Relaxed surfaces of LiTiHfLa3O9 (P3c1)

Miller indices refer to the conventional cell with roughly a = 5.7 Å, c = 13.7 Å. A slab's termination, or an adsorbate's site, needn't be the most stable one. Unless it was free, the lattice is the bulk crystal's, which may come from another functional.

A (0001) slab (2 Hf, 6 La, 2 Li, 18 O and 2 Ti atoms), relaxed in r2SCAN with the first 11 atoms held:
30
Lattice="5.683 0 0 -2.8415 4.9217 0 0 0 28.3653" pbc="T T F"
Hf 2.842 1.641 11.486
O 3.94 0.436 12.708
O 1.249 1.292 12.708
O 3.335 3.194 12.708
La 0 3.281 12.661
Li 0 0 13.631
La 2.842 1.641 14.734
O -0.441 1.721 15.063
O 1.572 3.679 15.063
O -1.13 4.443 15.063
Ti 0 3.281 16.011
La 2.842 1.641 8.123
O 0.528 1.697 8.159
O -1.636 3.616 8.159
O 1.108 4.53 8.159
Ti 0 3.281 8.957
La 0 0 9.988
O -1.181 2.079 10.274
O 1.632 2.859 10.274
O -0.451 4.905 10.274
La 0 0 16.982
O 1.151 2.102 17.277
O -1.596 2.873 17.277
O 0.445 4.867 17.277
Hf 2.842 1.641 18.562
La 0 3.281 19.286
O 1.675 0.337 19.534
O 4.554 1.282 19.534
O 2.296 3.303 19.534
Li 0 0 20.149

A (11-20) slab (8 Hf, 24 La, 8 Li, 72 O and 8 Ti atoms), relaxed in r2SCAN with the first 48 atoms held:
120
Lattice="9.8433 0 0 0 13.828 0 0 0 27.3489" pbc="T T F"
O 1.721 1.287 11.813
O 8.116 5.846 11.76
O 4.862 10.401 11.793
La 6.562 0.958 12.254
Ti 3.281 2.235 12.254
La 0 3.178 12.254
Hf 6.562 4.624 12.254
La 3.281 5.799 12.254
Li 0 6.769 12.254
La 6.562 7.872 12.254
Ti 3.281 9.149 12.254
La 0 10.092 12.254
Hf 6.562 11.538 12.254
La 3.281 12.713 12.254
Li 0 13.683 12.254
O 4.862 3.487 12.714
O 1.721 8.201 12.695
O 8.116 12.76 12.748
O 2.092 3.487 13.392
O 4.443 8.201 13.384
O 5.358 12.76 13.352
O 7.811 3.487 13.496
O 8.601 8.201 13.524
O 1.292 12.76 13.503
O 3.679 1.287 13.825
O 6.213 5.846 13.846
O 2.89 10.401 13.853
O 9.365 1.287 13.965
O 0.436 5.846 13.997
O 7.014 10.401 13.957
O 3.194 5.846 14.601
O 9.783 10.401 14.635
O 6.643 1.287 14.654
La 1.641 0.958 15.095
Ti 8.203 2.235 15.095
La 4.922 3.178 15.095
Hf 1.641 4.624 15.095
La 8.203 5.799 15.095
Li 4.922 6.769 15.095
La 1.641 7.872 15.095
Ti 8.203 9.149 15.095
La 4.922 10.092 15.095
Hf 1.641 11.538 15.095
La 8.203 12.713 15.095
Li 4.922 13.683 15.095
O 6.643 8.201 15.536
O 9.783 3.487 15.556
O 3.194 12.76 15.589
O 1.081 12.851 8.056
O 0.624 5.959 8.345
O 9.001 1.028 8.476
O 2.637 2.856 8.454
O 2.756 9.903 8.486
O 7.045 10.54 8.57
O 3.36 5.753 9.114
La 8.431 12.579 9.13
La 1.394 0.968 9.241
O 6.392 1.514 9.193
O 9.669 10.382 9.173
Hf 1.758 4.562 9.315
La 1.77 7.858 9.324
Hf 1.642 11.443 9.298
La 4.798 10.4 9.445
Ti 8.093 2.183 9.546
La 4.742 3.236 9.462
Ti 8.058 9.316 9.525
La 8.515 5.891 9.58
O 6.836 7.889 9.564
O 9.743 3.402 9.722
Li 4.83 6.846 9.726
Li 5.057 13.77 9.748
O 3.443 12.449 9.789
O 7.037 3.79 10.322
O 9.431 8.035 10.258
O 0.41 12.64 10.589
O 6.358 12.637 10.55
O 3.758 8.203 10.683
O 2.98 3.65 10.916
O 1.161 5.629 11.006
O 4.402 1.216 11.092
O 8.529 1.397 11.125
O 5.377 5.911 11.231
O 7.665 10.016 11.212
O 2.101 10.442 11.227
O 2.743 3.102 16.137
O 7.022 3.528 16.122
O 0.455 12.825 16.118
O 3.607 8.311 16.223
O 9.323 8.13 16.257
O 6.082 12.543 16.343
O 7.901 10.564 16.433
O 8.68 1.289 16.666
O 1.436 5.723 16.799
O 5.331 5.726 16.76
O 2.115 10.704 17.027
O 4.51 1.121 17.09
O 8.365 5.535 17.559
Li 0.135 6.856 17.601
O 4.821 10.316 17.627
Li 9.751 13.76 17.623
O 1.914 0.975 17.785
Ti 3.137 2.402 17.824
Ti 3.171 9.097 17.803
La 3.593 12.805 17.769
La 9.719 3.486 17.904
La 9.664 10.15 17.887
La 6.691 0.944 18.025
Hf 6.68 11.476 18.034
Hf 6.564 4.529 18.051
La 6.316 7.882 18.108
O 4.747 3.468 18.176
La 3.51 5.665 18.219
O 1.47 8.428 18.156
O 8.281 12.667 18.235
O 2.124 3.626 18.779
O 7.678 2.989 18.863
O 4.079 7.942 18.873
O 7.559 9.77 18.895
O 5.546 12.873 19.004
O 6.003 5.937 19.293

A (10-14) slab (8 Hf, 24 La, 8 Li, 72 O and 8 Ti atoms), relaxed in r2SCAN with the first 48 atoms held:
120
Lattice="5.683 0 0 0 24.0578 0 0 0 26.8401" pbc="T T F"
La 2.842 9.828 11.921
La 2.842 21.857 11.921
Li 0 3.891 12.031
La 2.842 5.867 11.99
Li 0 15.92 12.031
La 2.842 17.896 11.99
Ti 0 7.944 12.092
Ti 0 19.972 12.092
La 2.842 1.991 12.18
O 0.441 6.122 12.213
O 5.223 9.957 12.209
Hf 0 12.002 12.161
La 2.842 14.02 12.18
O 5.242 18.151 12.213
O 0.46 21.986 12.209
Hf 0 24.031 12.161
O 5.189 1.946 12.269
O 0.494 13.975 12.269
O 1.599 8.343 13.343
O 4.084 20.372 13.343
O 1.592 0.39 13.362
O 4.091 12.419 13.362
O 3.972 4.322 13.478
O 1.711 16.351 13.478
O 4.545 7.691 13.801
O 1.139 19.72 13.801
O 1.27 3.697 13.917
O 1.098 11.719 13.854
O 4.413 15.726 13.917
O 4.585 23.748 13.854
La 0 5.8 14.75
La 0 17.829 14.75
La 0 1.84 14.819
La 0 13.868 14.819
Ti 2.842 3.916 14.921
Li 2.842 11.892 14.86
Ti 2.842 15.945 14.921
Li 2.842 23.921 14.86
O 3.283 2.095 15.042
O 2.381 5.929 15.038
Hf 2.842 7.974 14.99
La 0 9.992 15.009
O 2.401 14.124 15.042
O 3.302 17.958 15.038
Hf 2.842 20.003 14.99
La 0 22.021 15.009
O 3.335 9.948 15.098
O 2.348 21.977 15.098
O 4.246 12.026 8.064
O 1.437 24.055 8.064
O 4.949 7.874 8.326
O 1.309 11.73 8.326
O 0.734 19.903 8.326
O 4.374 23.759 8.326
O 0.866 3.783 8.419
O 4.817 15.812 8.419
La 5.665 1.641 8.968
La 5.516 9.9 8.963
La 0.018 13.67 8.968
La 0.168 21.929 8.963
Ti 2.878 11.898 9.218
Ti 2.805 23.927 9.218
Li 3.162 7.865 9.335
Li 2.521 19.894 9.335
O 3.234 1.976 9.402
Hf 2.609 3.932 9.403
La 0.022 6.057 9.362
O 2.449 14.005 9.402
Hf 3.074 15.961 9.403
La 5.661 18.086 9.362
O 2.399 5.987 9.454
O 3.284 18.016 9.454
O 3.246 10.045 9.621
O 2.437 22.074 9.621
O 4.321 4.466 10.513
O 1.362 16.495 10.513
O 1.258 0.438 10.628
O 4.425 12.466 10.628
O 1.087 8.315 10.675
O 4.596 20.343 10.675
O 1.731 3.782 11.137
O 1.744 11.778 11.089
O 3.952 15.811 11.137
O 3.939 23.807 11.089
O 4.083 7.696 11.159
O 1.6 19.725 11.159
O 1.205 0.213 16.211
O 4.476 4.334 16.222
O 4.478 12.242 16.211
O 1.207 16.363 16.222
O 1.297 8.339 16.306
O 4.386 20.368 16.306
O 1.654 3.75 16.722
O 4.029 15.779 16.722
O 3.895 7.647 16.797
O 1.788 19.676 16.797
O 1.542 11.823 16.992
O 4.141 23.852 16.992
Li 5.578 8.031 17.507
La 2.907 10.053 17.511
Li 0.105 20.06 17.507
La 2.776 22.082 17.511
La 2.942 1.798 17.619
La 2.742 13.827 17.619
La 2.714 5.785 17.656
O 5.269 10.081 17.703
Ti 5.384 11.977 17.731
La 2.969 17.814 17.656
O 0.414 22.11 17.703
Ti 0.299 24.006 17.731
O 5.504 1.908 17.935
Hf 5.502 3.966 17.875
O 0.179 13.936 17.935
Hf 0.181 15.995 17.875
O 0.501 5.803 18.256
O 5.182 17.832 18.256
O 1.844 0.075 18.765
O 3.732 3.97 18.774
O 3.839 12.104 18.765
O 1.951 15.999 18.774

A (10-12) slab (6 Hf, 18 La, 6 Li, 54 O and 6 Ti atoms), relaxed in r2SCAN with the first 30 atoms held:
90
Lattice="5.683 0 0 0 16.9737 0 0 0 27.2666" pbc="T T F"
O 1.703 6.833 11.83
O 1.139 15.32 11.83
La 0 0.919 12.201
La 2.842 9.405 12.201
O 2.348 0.907 12.3
O 0.494 9.393 12.3
O 1.13 3.549 12.648
O 1.711 12.036 12.648
Hf 0 7.497 12.856
Hf 2.842 15.984 12.856
O 4.112 3.106 13.27
O 4.413 11.593 13.27
La 2.842 5.367 13.354
La 0 13.854 13.354
O 5.223 5.585 13.583
O 3.302 14.072 13.583
O 4.091 8.29 13.85
O 4.434 16.777 13.85
Ti 0 3.648 14.144
Ti 2.842 12.135 14.144
O 1.098 7.794 14.547
O 1.743 16.281 14.547
La 2.842 1.656 14.74
La 0 10.143 14.74
O 0.441 1.971 14.865
O 2.401 10.458 14.865
O 1.599 4.441 15.19
O 1.243 12.928 15.19
Li 2.842 8.293 15.437
Li 0 16.78 15.437
O 3.767 1.262 7.969
O 4.758 9.749 7.969
O 5.129 3.749 8.352
La 2.887 3.997 8.4
O 3.396 12.236 8.352
La 5.638 12.483 8.4
O 4.077 6.382 8.743
O 4.447 14.869 8.743
Hf 5.44 1.842 8.899
Hf 3.084 10.329 8.899
O 1.381 5.931 9.2
O 1.461 14.418 9.2
La 0.019 8.128 9.276
La 2.822 16.614 9.276
O 0.455 0.015 9.636
O 1.562 2.663 9.641
O 2.387 8.502 9.636
O 1.28 11.15 9.641
Ti 2.907 6.604 10.091
Ti 5.617 15.091 10.091
O 4.561 2.203 10.569
O 3.963 10.69 10.569
La 0.03 4.586 10.688
La 2.812 13.072 10.688
O 3.298 4.804 10.8
O 5.226 13.291 10.8
O 4.45 7.347 11.182
O 4.074 15.834 11.182
Li 2.813 2.664 11.472
Li 0.028 11.151 11.472
O 4.525 4.106 15.831
O 4 12.593 15.831
La 5.679 6.39 16.135
La 2.846 14.877 16.135
O 3.898 0.342 16.482
O 3.053 6.54 16.46
O 4.626 8.828 16.482
O 5.472 15.027 16.46
Hf 2.796 4.571 17.036
Hf 0.046 13.058 17.036
O 2.593 2.533 17.227
O 0.248 11.02 17.227
La 0.017 2.569 17.376
La 2.825 11.055 17.376
O 1.083 0.49 17.601
O 1.759 8.977 17.601
O 0.931 4.791 17.824
O 1.91 13.277 17.824
Ti 2.971 0.73 17.976
Ti 5.553 9.217 17.976
La 3.076 7.445 18.648
O 5.517 7.381 18.567
O 3.007 15.868 18.567
La 5.449 15.932 18.648
O 3.731 5.122 18.695
O 4.794 13.609 18.695
O 4.407 1.23 19.002
Li 5.478 5.555 19.033
O 4.117 9.717 19.002
Li 3.046 14.041 19.033
